Relaxed point defects in Zr7O8N4 (P1)

Each is one defect in a periodic cell, named by the atoms that it adds and removes. Nearby atoms may have rearranged, and its site needn't be the most stable one. Unless it was free, the lattice is the bulk crystal's, which may come from another functional.

One interstitial C atom (CN16O32Zr28), relaxed in r2SCAN with the lattice free:
77
Lattice="7.2083 -6.1238 -0.0025 10.4002 4.8868 6.1169 13.563 8.5204 18.3909" pbc="T T T"
O 8.296 -4.508 1.419
Zr 6.851 -2.885 1.798
N 8.148 -1.784 2.946
N 3.254 0.736 2.963
Zr 7.323 0.348 3.287
O 5.851 2.065 3.626
N 10.492 -2.145 4.51
Zr 3.893 1.988 4.533
Zr 14.344 -2.607 4.866
N 13.235 -0.751 5.197
O 8.001 1.51 5.16
O 10.285 0.505 6.033
O 11.486 2.925 6.04
Zr 11.448 -1.231 6.137
O 5.285 2.918 6.095
Zr 10.405 4.869 6.127
O 15.143 -1.815 6.69
Zr 14.444 0.171 6.825
O 12.499 0.36 7.562
O 15.181 1.873 7.836
O 9.077 1.846 7.926
Zr 11.167 1.981 7.866
O 10.242 4.196 8.137
Zr 8.151 3.647 8.709
Zr 14.486 3.701 8.683
N 14.628 -0.537 9.049
N 12.441 3.066 9.059
Zr 11.637 5.176 9.481
O 17.335 0.566 9.738
C 16.074 3.066 10.152
Zr 15.4 0.764 10.573
N 14.693 2.768 10.685
Zr 18.268 2.234 10.979
Zr 12.313 2.3 11.003
N 16.853 4.032 10.98
N 11.235 4.146 11.311
O 12.254 6.58 11.31
O 16.609 1.728 12.319
O 14.432 5.443 12.251
Zr 15.407 3.644 12.508
O 13.196 3.137 12.828
O 19.098 3.16 12.772
Zr 12.387 5.097 12.958
Zr 18.661 5.13 13.06
O 16.669 5.183 13.632
O 13.204 6.767 14.046
Zr 15.266 6.851 13.991
O 21.561 3.007 14.26
O 15.318 3.025 14.476
Zr 19.5 2.376 14.829
N 17.534 1.858 15.195
N 18.816 4.352 15.218
N 16.568 7.978 15.151
Zr 22.977 3.988 15.618
Zr 16.776 3.974 15.711
O 15.225 5.684 15.858
O 21.456 5.705 15.863
N 18.808 7.583 16.721
Zr 19.533 5.613 16.769
Zr 16.494 7.201 17.128
O 23.681 5.31 17.347
N 22.519 2.918 17.386
O 17.436 5.299 17.397
O 19.631 4.127 18.295
O 25.883 4.2 18.252
O 20.874 6.543 18.324
Zr 19.8 8.58 18.271
O 17.231 8.036 18.929
Zr 23.762 3.869 19.032
O 20.874 10.216 19.822
O 24.573 5.539 20.11
Zr 26.645 5.563 20.152
O 19.617 8.002 20.182
Zr 23.694 7.24 21.042
N 22.938 9.228 21.306
Zr 23.677 10.454 22.853
N 22.956 12.423 22.868
